Relaxed surfaces of HgPdAs (I4/mmm)

Miller indices refer to the conventional cell with roughly a = 4.3 Å, c = 12.0 Å. A slab's termination, or an adsorbate's site, needn't be the most stable one. Unless it was free, the lattice is the bulk crystal's, which may come from another functional.

A (101) slab (8 As, 8 Hg and 8 Pd atoms), relaxed in PBEsol with the first 10 atoms held:
24
Lattice="4.3718 0 0 -2.1859 6.3479 0 0 0 29.7803" pbc="T T F"
Pd 2.186 4.09 11.739
As 0 5.439 12.234
Hg 2.186 1.593 13.152
Pd 0 3.337 13.792
Hg 2.186 5.081 14.431
As 0 1.235 15.349
Pd 2.186 2.584 15.844
As 0 3.934 16.339
Hg 2.186 0.087 17.256
Pd 0 1.832 17.896
As 0 3.5 7.457
As 0 5.889 7.473
Pd 2.186 4.624 8.089
Hg 2.186 2.076 9.148
Pd 0 4.771 9.803
Hg 0 0.209 10.107
As 0 2.681 11.287
Hg 2.186 3.512 18.589
As 2.186 6.034 19.391
Pd 2.186 1.04 19.883
As 0 2.288 20.534
Hg 0 4.814 21.423
Pd 0 0.174 21.825
Hg 2.186 0.953 23.32

A (101) slab (16 As, 16 Hg and 16 Pd atoms), relaxed in PBEsol with the first 22 atoms held:
48
Lattice="6.7138 0 0 2.8468 8.2672 0 0 0 30.6977" pbc="T T F"
Pd 4.579 0.735 11.739
Pd 6.002 4.869 11.739
As 6.566 2.363 12.234
As 7.99 6.496 12.234
Hg 2.218 1.548 13.152
Hg 3.641 5.682 13.152
Pd 4.579 3.047 13.792
Pd 6.002 7.181 13.792
Hg 5.516 0.412 14.431
Hg 6.94 4.546 14.431
As 2.591 3.732 15.349
As 4.014 7.865 15.349
Pd 3.155 1.225 15.844
Pd 4.579 5.359 15.844
As 5.143 2.853 16.339
As 6.566 6.986 16.339
Hg 0.794 2.038 17.256
Hg 2.218 6.172 17.256
Pd 3.155 3.537 17.896
Pd 4.579 7.671 17.896
Hg 4.093 0.903 18.536
Hg 5.516 5.036 18.536
As 8.75 6.232 7.541
As 6.48 7.063 7.499
As 7.3 2.174 7.784
Pd 5.561 0.45 8.016
Pd 6.913 4.573 8.072
Hg 3.149 1.692 8.515
Hg 4.362 5.119 8.879
Pd 5.811 2.596 9.754
Pd 7.472 6.749 9.802
Hg 3.199 8.205 10.19
Hg 1.66 4.053 10.276
As 5.461 7.381 11.227
As 3.942 3.237 11.328
As 6.462 0.004 19.51
As 7.917 4.207 19.601
Pd 1.695 1.632 19.773
Pd 3.178 5.83 19.943
As 5.426 7.481 20.282
As 3.552 3.314 20.545
Pd 3.488 8.148 21.792
Pd 1.244 3.284 21.882
Hg 5.612 1.972 22.264
Hg 4.743 5.646 22.358
Hg 8.342 6.295 22.41
Hg 2.919 1.143 22.768
As 6.748 4.597 23.537

A (100) slab (10 As, 10 Hg and 10 Pd atoms), relaxed in PBEsol:
30
Lattice="4.3718 0 0 0 11.9194 0 0 0 23.0236" pbc="T T F"
Hg 0 1.697 6.804
Hg 0 10.222 6.804
As 0 4.704 7.027
As 0 7.215 7.027
Pd 2.186 5.96 7.215
Pd 2.186 0 7.289
As 2.186 1.435 9.316
Hg 2.186 4.099 9.262
Hg 2.186 7.821 9.262
As 2.186 10.484 9.316
Pd 0 0 9.426
Pd 0 5.96 9.352
Pd 2.186 0 11.512
Hg 0 1.883 11.512
As 0 4.514 11.512
Pd 2.186 5.96 11.512
As 0 7.406 11.512
Hg 0 10.036 11.512
Pd 0 0 13.597
As 2.186 1.435 13.708
Pd 0 5.96 13.671
As 2.186 10.484 13.708
Hg 2.186 4.099 13.762
Hg 2.186 7.821 13.762
Pd 2.186 0 15.734
Pd 2.186 5.96 15.809
As 0 4.704 15.997
As 0 7.215 15.997
Hg 0 1.697 16.22
Hg 0 10.222 16.22

A (001) slab (6 As, 6 Hg and 6 Pd atoms), relaxed in PBEsol:
18
Lattice="4.3718 0 0 0 4.3718 0 0 0 29.9151" pbc="T T F"
Hg 0 0 7.284
As 2.186 2.186 7.495
Pd 2.186 0 9.076
Pd 0 2.186 9.076
As 2.186 2.186 10.369
Hg 0 0 10.915
Hg 2.186 2.186 13.088
As 0 0 13.522
Pd 2.186 0 14.958
Pd 0 2.186 14.958
As 0 0 16.393
Hg 2.186 2.186 16.827
Hg 0 0 19
As 2.186 2.186 19.546
Pd 2.186 0 20.839
Pd 0 2.186 20.839
As 2.186 2.186 22.421
Hg 0 0 22.631

A (112) slab (10 As, 10 Hg and 10 Pd atoms), relaxed in PBEsol:
30
Lattice="6.1827 0 0 0 6.7138 0 0 0 26.6768" pbc="T T F"
As 0 6.426 7.1
Hg 3.091 0.184 7.56
Pd 1.482 4.675 8.038
Pd 4.701 4.675 8.038
Hg 0 2.207 8.096
As 3.091 2.714 8.462
As 3.091 5.069 10.027
Hg 0 5.584 10.169
Pd 1.505 3.134 10.568
Pd 4.677 3.134 10.568
Hg 3.091 0.842 11.047
As 0 1.186 11.318
As 0 3.73 12.644
Hg 3.091 4.064 12.812
Pd 1.546 1.732 13.338
Pd 4.637 1.732 13.338
Hg 0 6.114 13.865
As 3.091 6.447 14.033
As 3.091 2.278 15.358
Hg 0 2.622 15.63
Pd 1.586 0.33 16.108
Pd 4.597 0.33 16.108
Hg 3.091 4.594 16.508
As 0 5.109 16.65
As 0 0.75 18.214
Hg 3.091 1.256 18.581
Pd 1.609 5.502 18.639
Pd 4.573 5.502 18.639
Hg 0 3.28 19.117
As 3.091 3.751 19.577

A (102) slab (12 As, 12 Hg and 12 Pd atoms), relaxed in PBEsol:
36
Lattice="4.3718 0 0 0 14.7825 0 0 0 24.7933" pbc="T T F"
As 0 2.712 7.341
As 0 5.047 8.022
Hg 2.186 0.845 8.092
Pd 2.186 3.652 8.251
Pd 2.186 12.717 8.34
Hg 2.186 6.905 8.68
As 2.186 10.265 8.662
Hg 0 14.037 9.034
Pd 0 11.211 9.669
Pd 0 3.379 9.96
Hg 0 8.308 9.959
As 2.186 12.107 10.713
Hg 2.186 4.85 10.866
As 0 1.11 10.976
Pd 2.186 9.636 11.227
Pd 2.186 2.253 11.891
As 2.186 7.129 12.231
Hg 2.186 14.293 12.265
Hg 0 11.028 12.528
As 0 3.408 12.562
Pd 0 8.284 12.902
Pd 0 0.901 13.566
As 2.186 9.427 13.817
Hg 0 5.688 13.927
As 0 13.213 14.081
Hg 2.186 2.229 14.834
Pd 2.186 7.158 14.833
Pd 2.186 14.109 15.125
Hg 2.186 11.283 15.76
As 0 0.273 16.132
Hg 0 3.632 16.113
Pd 0 6.886 16.542
Pd 0 12.603 16.453
Hg 0 9.693 16.702
As 2.186 5.49 16.771
As 2.186 7.826 17.452

A (116) slab (14 As, 14 Hg and 14 Pd atoms), relaxed in PBEsol:
42
Lattice="6.1827 0 0 0 11.0239 0 0 0 25.7621" pbc="T T F"
Hg 0 6.639 6.084
As 3.091 5.799 7.637
Pd 1.508 7.779 8.088
Pd 4.675 7.779 8.088
As 0 9.816 8.087
Hg 3.091 10.014 8.487
Hg 3.091 3.068 8.981
As 0 3.163 9.179
Pd 1.431 5.283 9.622
Pd 4.752 5.283 9.622
As 3.091 7.141 9.937
Hg 0 0.143 10.305
Hg 0 7.626 10.372
As 3.091 0.529 10.705
Pd 1.446 2.462 11.26
Pd 4.737 2.462 11.26
As 0 4.566 11.618
Hg 3.091 4.755 11.894
Hg 3.091 8.8 12.045
As 0 8.935 12.581
Pd 1.546 10.966 12.881
Pd 4.637 10.966 12.881
As 3.091 1.973 13.181
Hg 0 2.108 13.717
Hg 0 6.154 13.868
As 3.091 6.342 14.144
Pd 1.645 8.447 14.502
Pd 4.537 8.447 14.502
As 0 10.38 15.057
Hg 3.091 3.282 15.39
Hg 3.091 10.765 15.457
As 0 3.767 15.825
Pd 1.661 5.625 16.14
Pd 4.522 5.625 16.14
As 3.091 7.745 16.583
Hg 0 7.84 16.781
Hg 0 0.895 17.275
As 3.091 1.093 17.675
Pd 1.584 3.129 17.674
Pd 4.599 3.129 17.674
As 0 5.109 18.125
Hg 3.091 4.27 19.678

A (211) slab (24 As, 24 Hg and 24 Pd atoms), relaxed in PBEsol:
72
Lattice="9.1269 0 0 -3.595 12.9373 0 0 0 25.8561" pbc="T T F"
Hg 2.058 2.956 6.369
Hg 1.681 5.587 7.597
Hg 7.899 2.193 7.694
Hg 6.471 7.625 7.834
As 4.475 5.722 7.865
As 5.552 3.608 8.037
As 2.47 11.703 7.953
Pd 4.775 12.558 8.181
As 4.211 10.109 8.309
Pd 1.282 1.34 8.402
Pd -0.012 7.502 8.405
Hg -1.95 11.538 8.664
Hg -0.999 5.048 9.027
Pd 3.308 3.317 9.095
Pd 1.867 9.547 9.229
As -0.62 9.497 9.688
As 0.924 3.195 10.009
Pd 5.517 5.127 10.093
As 2.898 1.08 10.228
Pd 3.565 11.527 10.365
As 1.258 7.458 10.488
Hg 0.877 11.902 10.665
Hg 2.839 5.432 10.842
Pd 0.48 0.915 11.109
Pd -1.2 7.343 11.082
Hg 5.321 2.605 11.208
Hg 3.573 9.043 11.458
As 5.412 7.189 11.569
As 7.091 0.738 11.663
Pd 2.606 2.887 12.058
As 7.222 5.089 12.073
Pd 0.803 9.424 12.11
As 5.391 11.584 12.089
Hg -1.977 9.668 12.435
Hg -0.216 3.2 12.691
Pd 4.789 4.97 12.844
Pd 2.837 11.504 13.012
Hg 2.311 0.337 13.165
Hg 0.476 6.806 13.421
Pd 6.823 7.05 13.746
Pd 8.615 0.65 13.798
As 2.235 4.889 13.767
As 0.404 11.385 13.783
As 4.13 2.798 14.193
As 2.214 9.285 14.287
Hg 4.053 7.431 14.398
Hg 5.9 0.932 14.648
Pd 1.614 2.621 14.748
Pd -0.301 9.131 14.774
Hg 4.787 11.041 15.015
Hg 6.749 4.572 15.191
As 6.368 9.016 15.368
Pd 4.061 4.947 15.491
As 8.323 2.457 15.628
As 1.17 0.342 15.847
Pd 2.109 11.347 15.763
As -0.881 6.977 16.168
Pd 5.759 6.927 16.627
Pd 7.913 0.219 16.761
Hg -0.502 11.426 16.829
Hg 0.449 4.936 17.192
Pd 0.812 2.196 17.454
As 3.415 6.365 17.547
Pd -1.489 8.972 17.451
Pd 2.851 3.916 17.675
As 2.074 12.865 17.819
As 5.156 4.771 17.903
Hg 1.155 8.849 18.022
As 3.151 10.751 17.991
Hg 3.322 1.344 18.162
Hg 5.945 10.887 18.259
Hg 0.036 0.581 19.488

A (114) slab (20 As, 20 Hg and 20 Pd atoms), relaxed in PBEsol with the first 24 atoms held:
60
Lattice="9.1269 0 0 -4.1882 11.6344 0 0 0 25.007" pbc="T T F"
Hg 2.382 0.857 11.431
Hg 0.288 6.675 11.431
Pd 5.166 0.217 11.696
As 6.628 2.386 11.658
Pd 4.119 3.125 11.696
As 1.609 3.865 11.733
Pd 3.071 6.034 11.696
As 4.534 8.203 11.658
Pd 2.024 8.943 11.696
As -0.485 9.682 11.733
Hg 5.855 5.393 11.961
Hg 3.761 11.211 11.961
Hg -0.759 3.012 13.576
Hg -2.853 8.829 13.576
Pd 2.024 2.372 13.841
As 3.487 4.541 13.803
Pd 0.977 5.28 13.841
Pd -0.07 8.189 13.841
As 1.393 10.358 13.803
Pd -1.117 11.097 13.841
As 0.562 0.202 13.879
As -1.532 6.02 13.879
Hg 4.808 1.731 14.106
Hg 2.714 7.548 14.106
Hg 7.557 2.733 5.763
As 1.662 3.88 7.31
As -0.463 9.689 7.254
As 5.985 5.482 7.539
As 3.92 11.222 7.532
Pd 0.253 1.795 7.617
Pd -0.742 4.607 7.622
Pd -1.776 7.634 7.712
Pd -2.784 10.429 7.705
Hg 2.915 1.09 7.75
Hg 0.854 6.848 7.764
Hg 3.391 4.508 9.143
Hg 1.299 10.326 9.078
As 4.8 1.73 9.509
As 2.716 7.549 9.526
As 0.511 0.222 9.582
Pd 7.211 0.957 9.555
Pd 6.176 3.856 9.561
As -1.556 5.967 9.589
Pd 5.142 6.779 9.578
Pd 4.093 9.685 9.576
Hg -0.169 3.218 9.914
Hg -2.271 9.039 9.965
Pd -1.179 4.435 15.839
Pd -2.445 7.283 15.839
Hg 3.037 11.083 15.756
Pd -0.193 1.613 15.875
Hg 5.251 4.918 15.874
Pd -3.48 10.321 15.902
As 2.233 0.786 15.962
As 0.112 6.654 15.966
As 6.515 2.35 16.076
As 4.375 8.155 16.071
Hg -0.855 9.533 16.288
Hg 1.478 3.738 16.445
Hg 2.822 6.125 17.084

A (110) slab (20 As, 20 Hg and 20 Pd atoms), relaxed in PBEsol:
60
Lattice="6.1827 0 0 0 11.9194 0 0 0 29.7367" pbc="T T F"
As 3.091 1.257 7.218
As 0 4.703 7.218
Hg 0 2.11 7.491
Hg 3.091 3.849 7.491
Pd 1.538 0.171 8.793
Pd 4.645 0.171 8.793
Pd 1.553 5.788 8.793
Pd 4.629 5.788 8.793
Hg 0 7.817 9.94
Hg 3.091 10.062 9.94
As 3.091 7.381 10.13
As 0 10.498 10.13
Hg 3.091 1.908 10.292
Hg 0 4.052 10.292
As 0 1.403 10.464
As 3.091 4.557 10.464
Pd 1.511 6.024 11.8
Pd 4.671 6.024 11.8
Pd 1.58 11.855 11.8
Pd 4.603 11.855 11.8
As 3.091 1.433 13.314
As 0 4.526 13.314
As 0 7.425 13.324
Hg 3.091 7.825 13.259
Hg 0 10.054 13.259
As 3.091 10.454 13.324
Hg 0 1.845 13.383
Hg 3.091 4.114 13.383
Pd 1.546 0 14.868
Pd 4.637 0 14.868
Pd 1.546 5.96 14.868
Pd 4.637 5.96 14.868
As 0 1.465 16.413
As 3.091 4.495 16.413
As 3.091 7.393 16.422
Hg 0 7.805 16.353
Hg 3.091 10.074 16.353
As 0 10.486 16.422
Hg 3.091 1.865 16.478
Hg 0 4.095 16.478
Pd 1.511 0.064 17.937
Pd 4.671 0.064 17.937
Pd 1.58 5.895 17.937
Pd 4.603 5.895 17.937
As 0 7.363 19.273
As 3.091 10.516 19.273
Hg 3.091 7.867 19.445
Hg 0 10.012 19.445
As 3.091 1.421 19.606
As 0 4.538 19.606
Hg 0 1.857 19.796
Hg 3.091 4.102 19.796
Pd 1.538 6.131 20.944
Pd 4.645 6.131 20.944
Pd 1.553 11.748 20.944
Pd 4.629 11.748 20.944
Hg 0 8.07 22.246
Hg 3.091 9.809 22.246
As 3.091 7.217 22.519
As 0 10.662 22.519
